Relaxed point defects in Re2S2O13 (Pba2)

Each is one defect in a periodic cell, named by the atoms that it adds and removes. Nearby atoms may have rearranged, and its site needn't be the most stable one. Unless it was free, the lattice is the bulk crystal's, which may come from another functional.

One O vacancy (O51Re8S8), relaxed in r2SCAN+rVV10:
67
Lattice="8.3356 0 5.8711 -8.3356 0 5.8711 0 -9.6304 -17.6132" pbc="T T T"
O 2.655 -9.189 -12.81
O 0.992 -7.198 -12.286
Re 1.567 -8.644 -11.655
O -1.891 -8.976 -10.499
O 6.373 -8.956 -10.513
O 2.88 -7.845 -10.483
O -1.324 -6.629 -10.516
O 0.338 -8.226 -9.883
S -1.112 -7.962 -9.742
O 6.861 -7.72 -8.473
O -1.51 -7.825 -8.391
O 2.734 -6.623 -8.377
O 2.451 -9.196 -7.177
O -1.666 -5.323 -7.115
O 0.858 -7.167 -6.571
O -3.309 -7.308 -6.496
O 5.147 -7.32 -6.481
Re 1.446 -8.615 -5.961
Re -2.703 -5.857 -5.909
Re 5.679 -5.864 -5.837
O 2.826 -7.855 -4.854
O -1.331 -6.627 -4.787
O 2.214 -5.523 -4.691
O -2.253 -4.146 -4.705
O -6.104 -5.511 -4.618
O 0.307 -8.23 -4.143
O 4.447 -6.288 -4.072
O -3.831 -6.191 -4.078
S -1.131 -7.933 -3.956
S 2.996 -6.562 -3.98
S -5.269 -6.487 -3.873
O 2.567 -6.805 -2.655
O -2.692 -3.03 -2.587
O -6.659 -4.314 -1.258
O 1.528 -4.405 -1.162
O -1.558 -5.298 -1.101
O 3.132 -2.362 -0.723
O -0.963 -2.507 -0.602
O -5.021 -2.336 -0.616
O 4.121 -4.824 -0.496
O -4.133 -4.836 -0.43
Re -5.654 -3.774 -0.026
Re 2.624 -3.811 -0.036
Re -1.547 -1.057 0.014
O -6.993 -3.048 1.091
O 1.307 -3.034 1.145
O 1.921 -0.696 1.143
O -2.854 -1.817 1.205
O 5.524 -1.803 1.172
O -2.233 -4.157 1.313
O 3.836 -3.382 1.729
O -4.499 -3.424 1.831
O -0.315 -1.413 1.795
S 5.285 -3.144 1.922
S 1.134 -1.686 1.921
S -3.058 -3.144 2.013
S -7.144 -1.745 2.089
O 1.551 -1.829 3.265
O -2.707 -2.943 3.369
O -2.465 -0.495 4.726
O 5.704 -0.528 4.72
O -0.873 -2.528 5.305
O 0.093 -0.062 5.475
Re -1.422 -1.063 5.913
O 1.998 -0.683 7.246
O -0.273 -1.451 7.764
O -0.065 -0.023 11.248
